Relaxed structures from a DFT study of these cases:
- an O vacancy with added 2 H near the interface of amorphous HfO2 on amorphous InGaZnO4
- an O vacancy near the interface of amorphous HfO2 on amorphous InGaZnO4

They can include metastable forms and reference structures, such as a clean host or a free molecule. Learned potentials proposed many of the starting structures, and made any amorphous part.

A periodic cell (Ga20H2Hf40In20O159Zn20), relaxed in r2SCAN:
261
Lattice="11 0 0 0 11 0 0 0 26.3517" pbc="T T T"
O 7.828 1.047 0.045
O 6.026 8.403 0.111
In 1.689 9.322 0.247
O 4.36 5.709 0.42
O 5.131 0.087 0.461
Ga 0.838 4.348 0.718
O 3.413 8.278 0.66
In 9.45 2.195 0.888
O 10.336 5.606 0.855
Zn 5.197 2.028 0.998
O 0.176 7.97 1.123
O 7.594 9.809 1.536
Zn 6.938 7.519 1.621
O 7.136 5.446 1.715
In 4.802 9.589 1.843
O 0.706 10.312 1.845
In 1.84 1.06 1.928
In 9.661 9.576 1.872
O 0.748 2.878 2.003
O 1.817 5.396 1.964
Zn 7.227 0.616 2.108
O 3.626 2.171 2.209
Ga 8.967 5.531 2.21
In 3.618 6.614 2.188
O 6.611 2.454 2.299
O 8.75 7.478 2.313
Ga 0.634 6.791 2.483
O 9.199 3.684 2.604
O 9.204 0.896 2.68
O 5.317 7.771 2.797
O 3.156 10.471 2.842
Zn 2.913 3.796 2.906
Zn 6.152 4.205 2.951
O 1.968 7.845 3.134
O 5.806 10.893 3.436
O 4.456 4.933 3.475
O 10.42 5.939 3.612
Ga 1.574 9.626 3.6
Zn 4.18 0.961 3.74
In 0.054 3.864 3.803
Zn 8.166 2.48 3.869
O 10.325 9.313 3.924
O 1.16 0.646 4.102
In 9.094 7.612 4.529
In 10.136 0.383 4.633
O 1.95 4.033 4.588
O 7.603 5.999 4.588
In 5.762 7.191 4.774
O 6.697 3.276 4.95
O 7.255 8.672 4.939
Ga 6.789 10.4 4.894
O 3.658 6.896 5.022
O 10.039 2.699 5.176
O 8.14 0.66 5.312
O 3.699 1.761 5.423
O 2.083 9.481 5.451
In 3.567 4.881 5.572
Ga 7.178 4.768 5.907
In 1.962 0.639 6.091
Zn 5.425 2.148 6.054
Ga 3.036 8.093 6.229
O 5.94 0.104 6.389
O 5.558 5.562 6.376
O 10.014 7.519 6.391
O 10.914 10.764 6.537
O 4.793 8.519 6.819
Zn 0.386 8.84 6.774
Ga 10.452 3.181 6.933
Ga 7.715 0.957 7.183
O 8.299 4.77 7.356
O 10.895 4.884 7.412
O 0.903 2.027 7.478
O 1.829 7.566 7.485
O 3.061 4.542 7.603
Ga 9.426 6.296 7.624
Ga 4.827 10.204 7.559
O 6.474 2.309 7.68
Zn 5.798 7.002 7.741
O 3.084 10.814 7.745
O 9.165 2.161 7.841
Zn 1.483 5.777 8.127
O 7.704 7.308 8.063
O 8.405 10.618 8.252
In 10.386 0.444 8.503
Zn 2.239 2.861 8.463
O 0.621 9.616 8.868
In 7.78 3.528 9.03
O 5.606 10.63 9.132
Ga 4.189 4.714 9.206
O 4.543 6.611 9.168
Zn 5.493 1.605 9.349
O 10.384 6.657 9.305
In 7.66 8.978 9.313
Ga 2.379 10.122 9.328
O 3.887 2.788 9.418
O 6.013 4.54 9.835
O 2.421 5.611 10.036
Ga 0.031 8.293 10.017
O 3.703 9.1 10.109
O 7.177 2.029 10.335
O 1.958 0.502 10.42
H 0.392 2.721 10.405
O 1.277 3.122 10.405
O 10.034 1.008 10.503
Ga 3.257 7.304 10.529
O 9.147 4.042 10.618
In 6.346 6.551 10.582
O 9.424 8.96 10.587
Ga 9.731 5.769 10.841
Ga 5.094 10.204 11.045
O 1.477 8.009 11.135
O 6.941 9.762 11.151
In 8.167 0.481 11.319
O 5.024 1.091 11.414
In 3.151 1.927 11.364
Ga 1.697 4.62 11.517
Zn 0.48 0.368 11.648
H 8.692 6.59 11.635
Zn 6.22 2.755 11.933
O 3.411 3.982 11.905
O 4.517 6.779 11.941
O 0.118 5.403 11.957
In 9.477 3.137 12.527
In 8.929 8.613 12.591
O 4.583 9.628 12.746
O 0.102 9.815 12.704
Ga 4.388 5.182 12.855
O 7.755 2 12.976
Ga 1.112 8.281 13.025
O 5.943 4.224 13.13
O 2.597 1.029 13.219
O 10.78 1.621 13.162
O 8.404 10.572 13.252
Zn 5.691 8.259 13.397
O 1.34 3.917 13.505
O 2.086 6.652 13.462
O 10.465 7.455 13.58
O 7.45 7.627 13.61
Zn 3.421 10.399 14.032
O 9.582 4.452 14.093
Hf 0.277 5.635 14.127
Zn 10.262 10.837 14.097
Hf 1.451 2.165 14.391
O 4.264 5.455 14.724
O 2.028 8.873 14.657
Hf 7.492 0.887 14.765
O 5.742 2.232 15.147
Zn 8.355 6.989 15.172
Hf 3.079 7.09 15.237
O 4.844 8.151 15.226
Hf 5.791 4.242 15.289
O 0.691 0.293 15.527
O 7.39 5.312 15.75
O 6.082 10.79 15.744
O 8.99 10.851 15.687
O 8.515 2.346 15.755
O 2.899 2.602 15.815
O 1.6 5.673 15.832
O 0.168 2.795 15.925
O 10.068 6.126 15.929
O 3.393 10.727 15.97
Hf 9.251 4.212 16.201
Hf 4.528 1.286 16.509
O 7.705 8.208 16.631
Hf 1.468 9.735 16.61
Hf 10.108 1.162 16.705
Hf 5.879 9.004 16.74
O 2.514 7.848 17.096
O 10.899 8.326 17.081
O 5.429 4.212 17.291
Hf 1.773 3.36 17.423
Hf 0.618 6.457 17.466
O 10.88 4.365 17.607
O 5.22 7.342 17.835
O 5.819 1.419 18.046
O 8.319 4.527 17.968
O 10.463 10.608 17.97
Hf 9.105 8.832 18.097
Hf 6.723 5.939 18.158
O 3.443 2.283 18.251
O 2.316 10.279 18.286
O 9.317 2.001 18.363
O 0.998 1.938 18.537
O 2.105 5.161 18.529
O 5.116 9.846 18.504
O 7.927 10.373 18.615
O 8.116 7.188 19.027
Hf 3.56 8.478 18.993
Hf 5.187 3.172 19.139
Hf 9.825 3.824 19.313
O 10.579 6.093 19.295
O 1.628 7.758 19.604
Hf 9.606 0.464 19.706
Hf 2.516 0.833 19.653
O 5.831 5.201 19.707
Hf 6.271 0.214 19.759
O 9.953 8.806 19.982
O 6.807 2.464 20.163
O 4.507 1.238 20.352
Hf 1.383 5.76 20.369
O 8.6 4.812 20.523
O 0.468 0.154 20.601
O 4.234 7.529 20.608
O 2.958 9.885 20.574
O 0.45 4.017 20.695
O 9.642 2.256 20.819
O 4.116 3.803 20.777
Hf 9.23 6.753 20.841
O 8.051 0.179 20.968
Hf 0.774 9.097 21.01
O 2.23 1.973 21.361
O 5.933 9.892 21.432
Hf 4.64 5.677 21.606
Hf 7.527 3.516 21.719
O 0.147 7.013 21.716
O 7.844 7.818 21.815
Hf 0.359 2.253 21.899
O 2.521 5.924 21.994
Hf 4.088 2.311 22.31
O 6.489 5.173 22.277
Hf 4.141 9.207 22.251
Hf 7.856 9.76 22.41
O 2.041 8.679 22.578
O 10.021 9.542 22.555
O 3.983 0.2 22.824
O 6.122 2.407 22.85
O 8.944 5.653 22.849
O 5.044 7.367 23.066
O 4.116 4.273 23.205
O 8.652 2.912 23.294
O 0.565 0.815 23.45
O 0.369 3.409 23.525
Hf 7.233 6.7 23.536
Hf 1.496 6.957 23.456
O 8.467 0.095 24.015
O 7.215 8.736 24.113
O 3.213 2.101 24.273
Hf 9.636 4.442 24.367
Hf 10.353 10.415 24.371
O 3.928 9.252 24.489
O 6.072 0.3 24.558
Hf 7.24 2.008 24.592
O 0.066 6.025 24.596
O 2.925 6.338 24.696
Hf 4.075 0.23 24.863
O 5.873 5.835 24.871
O 0.58 8.631 24.879
Hf 1.154 2.054 25.016
Hf 3.96 4.348 25.174
O 8.464 6.327 25.248
Hf 4.566 7.418 25.308
O 5.521 3.051 25.704
O 8.191 3.607 25.651
Hf 7.232 10.027 25.792
O 10.734 0.806 25.913
O 10.707 3.341 25.929
Hf 10.121 7.28 25.866
O 9.259 9.246 25.904
O 2.224 3.684 26.004
O 2.333 0.391 26.106
Zn 6.804 4.846 26.269

A periodic cell (Ga20H2Hf40In20O159Zn20, charge +1, net moment 1 μB), relaxed in r2SCAN:
261
Lattice="11 0 0 0 11 0 0 0 26.3517" pbc="T T T"
O 7.825 1.052 0.055
O 6.024 8.406 0.108
In 1.697 9.324 0.23
O 4.362 5.711 0.425
O 5.142 0.096 0.457
Ga 0.854 4.352 0.714
O 3.413 8.277 0.663
In 9.477 2.188 0.872
O 10.36 5.616 0.88
Zn 5.221 2.033 1.001
O 0.182 7.979 1.123
O 7.594 9.794 1.535
Zn 6.947 7.52 1.605
O 7.147 5.443 1.711
In 4.819 9.585 1.825
O 0.727 10.309 1.847
In 1.863 1.063 1.905
In 9.669 9.586 1.858
O 0.752 2.869 1.986
O 1.821 5.384 1.991
Zn 7.247 0.613 2.093
O 3.643 2.178 2.205
Ga 8.974 5.529 2.215
In 3.618 6.616 2.184
O 8.752 7.471 2.318
O 6.602 2.442 2.365
Ga 0.63 6.792 2.481
O 9.236 0.867 2.632
O 9.207 3.682 2.613
O 5.325 7.765 2.794
O 3.182 10.475 2.832
Zn 2.934 3.796 2.913
Zn 6.162 4.223 2.938
O 1.97 7.84 3.145
O 5.819 10.88 3.418
O 4.478 4.928 3.493
O 10.429 5.949 3.641
Ga 1.602 9.634 3.565
Zn 4.21 0.97 3.722
In 0.081 3.87 3.772
Zn 8.147 2.494 3.858
O 10.301 9.307 3.929
O 1.187 0.647 4.084
In 9.079 7.625 4.521
In 10.157 0.386 4.585
O 1.966 4.004 4.605
O 7.615 6.012 4.604
In 5.76 7.183 4.761
Ga 6.796 10.402 4.875
O 6.749 3.315 5.025
O 3.66 6.865 5.019
O 7.244 8.671 5.012
O 10.097 2.668 5.142
O 8.141 0.699 5.237
O 3.725 1.76 5.419
O 2.069 9.489 5.431
In 3.587 4.851 5.581
Zn 5.443 2.183 6.045
Ga 7.211 4.825 5.962
In 1.994 0.622 6.064
Ga 2.988 8.08 6.167
O 5.956 0.129 6.368
O 5.573 5.6 6.407
O 9.877 7.563 6.48
O 10.925 10.775 6.507
O 4.715 8.546 6.803
Zn 0.347 8.854 6.761
Ga 10.568 3.087 6.872
Ga 7.753 1.024 7.092
O 0.087 4.789 7.31
O 8.324 4.924 7.442
O 1.768 7.518 7.4
O 0.961 1.97 7.5
Ga 9.776 6.1 7.533
Ga 4.827 10.231 7.523
O 3.135 4.515 7.648
O 6.504 2.321 7.687
O 9.206 2.201 7.799
Zn 5.563 7.04 7.758
O 3.102 10.846 7.77
O 8.472 10.64 8.072
Zn 1.627 5.769 8.189
In 10.419 0.439 8.483
Zn 2.282 2.83 8.482
O 7.177 7.331 8.77
O 0.635 9.59 8.845
In 7.831 3.498 9.02
O 5.687 10.564 9.095
Zn 5.529 1.558 9.349
Ga 4.215 4.652 9.293
O 4.523 6.547 9.309
O 10.45 6.59 9.262
In 7.604 9.241 9.255
Ga 2.385 10.116 9.336
O 3.92 2.742 9.447
O 6.06 4.474 9.884
Ga 0.015 8.272 9.99
O 2.369 5.622 10.086
O 3.718 9.091 10.113
O 7.197 1.998 10.329
O 1.95 0.492 10.43
H 0.392 2.741 10.388
O 1.286 3.119 10.405
O 9.994 0.912 10.476
O 9.377 8.867 10.538
O 9.212 3.965 10.588
In 6.366 6.449 10.605
Ga 3.238 7.301 10.606
Ga 9.715 5.724 10.779
O 1.46 8.042 11.132
Ga 5.075 10.174 11.087
O 6.922 9.709 11.189
H 8.448 6.485 11.336
In 8.145 0.496 11.397
O 5.033 1.053 11.38
In 3.161 1.911 11.384
Zn 0.461 0.357 11.64
Ga 1.663 4.607 11.555
Zn 6.242 2.797 11.9
O 3.427 3.997 11.866
O 0.057 5.41 11.951
O 4.549 6.805 11.985
In 9.49 3.146 12.55
In 8.909 8.639 12.572
O 0.035 9.808 12.697
O 4.561 9.611 12.775
Ga 4.382 5.18 12.87
O 7.75 2.02 12.985
Ga 1.075 8.289 13.025
O 10.78 1.611 13.14
O 5.937 4.224 13.135
O 2.604 1.03 13.227
O 8.368 10.573 13.284
O 2.061 6.656 13.439
Zn 5.677 8.229 13.413
O 1.322 3.92 13.464
O 10.423 7.444 13.543
O 7.45 7.599 13.565
O 9.561 4.466 14.097
Hf 0.249 5.648 14.128
Zn 3.408 10.391 14.059
Zn 10.252 10.842 14.117
Hf 1.449 2.167 14.392
O 1.992 8.876 14.648
O 4.242 5.455 14.727
Hf 7.478 0.908 14.795
O 5.735 2.242 15.161
Zn 8.335 7.001 15.161
Hf 3.055 7.101 15.231
O 4.829 8.149 15.233
Hf 5.775 4.252 15.306
O 0.694 0.312 15.516
O 8.991 10.879 15.697
O 8.51 2.368 15.766
O 2.893 2.615 15.802
O 7.373 5.328 15.756
O 1.582 5.681 15.818
O 6.07 10.798 15.752
O 0.165 2.818 15.901
O 10.056 6.139 15.92
O 3.378 10.727 15.983
Hf 9.232 4.233 16.211
Hf 4.518 1.287 16.518
O 7.695 8.221 16.619
Hf 1.439 9.745 16.628
Hf 10.118 1.189 16.716
Hf 5.867 9.009 16.746
O 2.497 7.855 17.086
O 10.886 8.326 17.078
O 5.415 4.224 17.298
Hf 1.768 3.369 17.416
Hf 0.611 6.463 17.469
O 10.867 4.369 17.604
O 5.21 7.351 17.843
O 5.813 1.427 18.045
O 8.305 4.536 17.977
O 10.472 10.612 17.956
Hf 9.095 8.837 18.095
O 3.433 2.289 18.247
Hf 6.713 5.949 18.169
O 2.305 10.276 18.293
O 9.307 2.005 18.368
O 0.987 1.928 18.497
O 2.097 5.168 18.52
O 5.108 9.856 18.505
O 7.925 10.381 18.611
O 8.11 7.197 19.025
Hf 3.556 8.481 18.997
Hf 5.178 3.176 19.143
Hf 9.818 3.829 19.319
O 10.573 6.098 19.294
O 1.625 7.76 19.6
Hf 9.605 0.462 19.706
Hf 2.51 0.835 19.652
O 5.827 5.205 19.716
Hf 6.269 0.22 19.761
O 9.951 8.821 19.977
O 6.8 2.466 20.163
O 4.501 1.244 20.348
Hf 1.38 5.763 20.368
O 8.601 4.819 20.533
O 0.47 0.162 20.595
O 4.231 7.537 20.613
O 2.956 9.891 20.575
O 0.451 4.016 20.683
O 9.642 2.255 20.815
O 4.11 3.809 20.779
Hf 9.229 6.762 20.845
O 8.05 0.184 20.966
Hf 0.774 9.102 21.009
O 2.228 1.979 21.355
O 5.932 9.9 21.433
Hf 4.639 5.683 21.611
Hf 7.516 3.52 21.717
O 0.146 7.017 21.713
O 7.838 7.826 21.813
Hf 0.357 2.254 21.895
O 2.519 5.925 21.993
Hf 4.086 2.316 22.309
O 6.49 5.18 22.281
Hf 4.139 9.212 22.252
Hf 7.852 9.767 22.409
O 2.041 8.681 22.577
O 10.022 9.55 22.55
O 3.982 0.206 22.823
O 6.119 2.41 22.853
O 8.949 5.676 22.856
O 5.045 7.375 23.071
O 4.119 4.278 23.206
O 8.651 2.921 23.285
O 0.571 0.82 23.446
O 0.373 3.415 23.518
Hf 7.235 6.707 23.538
Hf 1.497 6.958 23.455
O 8.474 0.105 24.018
O 7.226 8.739 24.116
O 3.218 2.107 24.273
Hf 9.643 4.443 24.358
Hf 10.359 10.42 24.364
O 3.924 9.259 24.494
O 6.079 0.297 24.55
Hf 7.247 2.007 24.587
O 0.069 6.028 24.603
O 2.925 6.341 24.697
Hf 4.083 0.237 24.86
O 5.873 5.838 24.872
O 0.58 8.633 24.875
Hf 1.163 2.064 25.007
Hf 3.975 4.349 25.176
O 8.465 6.324 25.265
Hf 4.562 7.42 25.305
O 8.207 3.6 25.649
O 5.534 3.051 25.709
Hf 7.236 10.029 25.79
O 10.744 0.813 25.909
O 10.719 3.356 25.922
Hf 10.125 7.282 25.868
O 9.267 9.253 25.906
O 2.237 3.687 26.005
O 2.34 0.395 26.105
Zn 6.833 4.858 26.254

A periodic cell (Ga20H2Hf40In20O159Zn20, charge +4), relaxed in r2SCAN:
261
Lattice="11 0 0 0 11 0 0 0 26.3517" pbc="T T T"
O 7.875 1.062 0.062
O 6.037 8.439 0.063
In 1.688 9.354 0.259
O 5.202 0.111 0.446
O 4.388 5.691 0.396
O 3.413 8.296 0.622
Ga 0.833 4.362 0.702
O 10.335 5.574 0.823
In 9.558 2.115 0.873
Zn 5.178 2.024 0.959
O 0.194 7.941 1.172
Zn 6.941 7.462 1.489
O 7.638 9.768 1.523
O 7.168 5.417 1.554
In 4.875 9.567 1.777
In 1.874 1.075 1.867
In 9.687 9.485 1.895
O 0.728 10.299 1.907
O 0.732 2.859 1.983
O 1.8 5.412 1.994
Zn 7.235 0.571 2.067
In 3.575 6.641 2.06
O 3.624 2.242 2.206
Ga 8.97 5.479 2.153
O 8.707 7.394 2.294
O 6.49 2.377 2.431
O 9.187 3.652 2.59
Zn 6.071 4.216 2.568
Ga 0.65 6.828 2.589
O 9.205 0.907 2.697
O 5.308 7.702 2.69
O 3.251 10.558 2.689
Zn 2.891 3.863 2.885
O 2.023 7.864 3.213
O 4.547 4.932 3.444
O 5.829 10.804 3.414
O 10.427 5.915 3.647
Ga 1.841 9.692 3.578
Zn 4.287 1.025 3.672
Zn 8.107 2.412 3.731
In 0.026 3.814 3.769
O 10.158 9.168 3.985
O 1.233 0.529 4.146
O 7.61 5.711 4.448
In 5.694 6.775 4.519
In 8.938 7.476 4.486
In 10.171 0.262 4.571
O 1.913 4.036 4.598
Ga 6.716 10.115 4.843
O 7.031 8.351 5.017
O 3.684 6.686 5.109
O 8.147 0.281 5.243
O 10.219 2.542 5.187
O 7.03 2.852 5.277
O 2.643 9.602 5.338
O 3.749 1.84 5.415
In 3.614 4.612 5.59
Ga 7.266 4.552 5.829
In 2.1 0.517 6.119
Zn 5.483 1.948 6.084
Ga 3.023 8.004 6.125
O 5.591 5.238 6.265
O 5.862 10.84 6.371
O 9.585 7.4 6.508
O 0.001 10.55 6.466
Zn 0.048 8.668 6.609
Ga 10.643 2.842 6.925
Ga 7.703 0.722 6.99
O 1.496 7.473 6.984
O 4.551 8.192 7.255
O 8.2 4.81 7.428
Zn 1.246 5.693 7.401
O 0.967 1.681 7.601
O 2.903 4.682 7.597
Ga 4.802 9.964 7.614
O 9.179 1.915 7.682
Zn 5.549 6.579 7.674
O 6.493 1.968 7.803
O 10.933 4.389 7.862
Ga 8.929 6.461 7.898
O 3.138 10.735 7.95
O 8.446 10.33 7.961
In 10.329 0.18 8.407
O 7.312 7.181 8.638
In 7.957 3.248 8.8
O 0.535 9.479 9.004
Zn 1.958 2.196 9.11
O 5.272 5.409 9.249
O 10.349 6.5 9.196
O 5.734 10.335 9.172
Ga 3.632 4.602 9.294
In 7.548 9.158 9.318
Zn 5.411 1.506 9.376
Ga 2.281 9.989 9.443
O 3.792 2.703 9.587
Ga 10.793 4.71 9.805
Ga 10.827 8.089 10.06
O 3.526 8.819 10.2
O 9.229 3.892 10.338
O 9.598 0.706 10.368
O 6.815 2.592 10.41
O 1.066 3.402 10.355
O 2.522 5.73 10.382
O 1.969 0.561 10.468
In 6.2 6.634 10.583
O 9.16 8.618 10.59
Ga 4.945 9.82 11.033
H 8.438 5.425 11.061
O 6.45 8.646 11.104
O 5.233 0.671 11.273
In 7.739 0.916 11.347
Ga 2.904 7.336 11.327
O 1.2 8.168 11.274
Zn 0.245 0.528 11.417
In 3.506 1.773 11.615
O 7.654 5.59 11.619
Ga 1.736 4.509 11.736
O 10.988 5.264 11.805
Zn 6.88 3.713 11.989
O 3.488 3.858 12.056
O 4.624 6.726 12.062
In 9.814 3.395 12.395
In 8.835 8.892 12.611
O 10.776 9.975 12.617
O 4.278 9.449 12.743
O 7.969 2.301 12.921
O 10.943 1.74 12.975
Ga 4.304 5.16 13.036
O 7.675 10.615 12.963
H 7.57 6.684 13.055
Ga 0.881 8.509 13.106
O 2.169 6.811 13.219
O 2.748 1.085 13.376
O 5.945 4.462 13.383
Zn 5.579 8.205 13.392
O 10.319 7.556 13.528
O 1.334 4.034 13.589
O 7.464 7.516 13.581
Zn 10.344 0.138 14.018
O 9.571 4.544 14.097
Hf 0.171 5.768 14.078
Zn 3.433 10.383 14.161
Hf 1.494 2.225 14.472
O 1.856 8.958 14.645
Hf 7.33 1.075 14.661
O 4.138 5.531 14.861
O 5.651 2.347 15.159
Hf 3.03 7.257 15.22
O 4.842 8.25 15.212
O 8.938 0.003 15.3
Zn 8.374 7.065 15.345
O 0.683 0.399 15.478
Hf 5.716 4.357 15.458
O 1.51 5.931 15.68
O 6.045 10.897 15.713
O 8.37 2.439 15.757
O 7.334 5.434 15.85
O 2.87 2.691 15.874
O 0.068 2.808 15.886
O 10.038 6.187 15.917
O 3.343 10.765 16.042
Hf 9.241 4.261 16.213
O 7.76 8.435 16.541
Hf 9.968 1.212 16.59
Hf 4.52 1.319 16.566
Hf 1.36 9.845 16.711
Hf 5.892 9.093 16.763
O 2.52 7.969 17.073
O 10.879 8.353 17.104
O 5.395 4.263 17.414
Hf 1.78 3.386 17.527
O 10.919 4.434 17.548
Hf 0.639 6.514 17.476
O 5.315 7.392 17.791
O 10.5 10.677 17.809
O 8.349 4.567 17.973
O 5.836 1.466 18.055
Hf 9.111 8.858 18.136
Hf 6.735 5.956 18.233
O 9.348 2.061 18.284
O 3.445 2.28 18.28
O 2.26 10.358 18.343
O 2.131 5.219 18.486
O 5.127 9.915 18.495
O 7.98 10.466 18.555
O 0.99 2.073 18.712
O 8.139 7.241 18.996
Hf 3.565 8.553 19.026
Hf 5.192 3.188 19.211
Hf 9.887 3.864 19.297
O 10.604 6.131 19.28
O 1.645 7.803 19.585
Hf 9.678 0.526 19.655
Hf 2.547 0.882 19.726
Hf 6.332 0.276 19.778
O 5.853 5.223 19.783
O 9.989 8.904 19.965
O 6.841 2.481 20.178
O 4.548 1.289 20.38
Hf 1.43 5.817 20.38
O 8.628 4.841 20.488
O 0.503 0.185 20.594
O 4.265 7.565 20.583
O 3.013 9.929 20.581
O 9.695 2.295 20.744
O 0.471 4.096 20.718
O 4.093 3.841 20.795
O 8.143 0.204 20.931
Hf 9.277 6.749 20.859
Hf 0.785 9.145 21.038
O 2.255 2.004 21.425
O 5.994 9.947 21.421
Hf 4.676 5.715 21.627
Hf 7.573 3.561 21.717
O 0.185 7.045 21.702
O 7.891 7.846 21.783
Hf 0.373 2.305 21.904
O 2.561 5.973 21.996
Hf 4.129 2.357 22.34
O 6.532 5.203 22.294
Hf 4.186 9.254 22.255
Hf 7.915 9.783 22.38
O 10.093 9.546 22.55
O 2.082 8.717 22.576
O 4.031 0.245 22.829
O 8.997 5.673 22.811
O 6.184 2.448 22.863
O 5.076 7.413 23.044
O 8.766 2.901 23.212
O 4.159 4.306 23.209
O 0.581 0.849 23.445
O 0.453 3.451 23.525
Hf 7.287 6.734 23.521
Hf 1.532 6.993 23.463
O 8.536 0.125 24.007
O 7.284 8.769 24.083
O 3.273 2.142 24.307
Hf 9.705 4.444 24.327
Hf 10.413 10.416 24.368
O 6.136 0.307 24.539
Hf 7.347 1.981 24.534
O 3.975 9.285 24.466
O 0.109 6.036 24.591
O 2.95 6.353 24.692
O 5.906 5.898 24.838
Hf 4.138 0.251 24.862
O 0.627 8.632 24.894
Hf 1.208 2.065 25.003
Hf 3.972 4.344 25.178
O 8.508 6.353 25.215
Hf 4.586 7.439 25.25
O 8.241 3.599 25.547
O 5.557 3.089 25.729
Hf 7.294 10.033 25.771
O 10.821 0.775 25.934
O 10.733 3.316 25.903
Hf 10.161 7.271 25.867
O 9.31 9.245 25.899
O 2.239 3.701 26.028
O 2.387 0.402 26.105
Zn 6.852 4.811 26.11
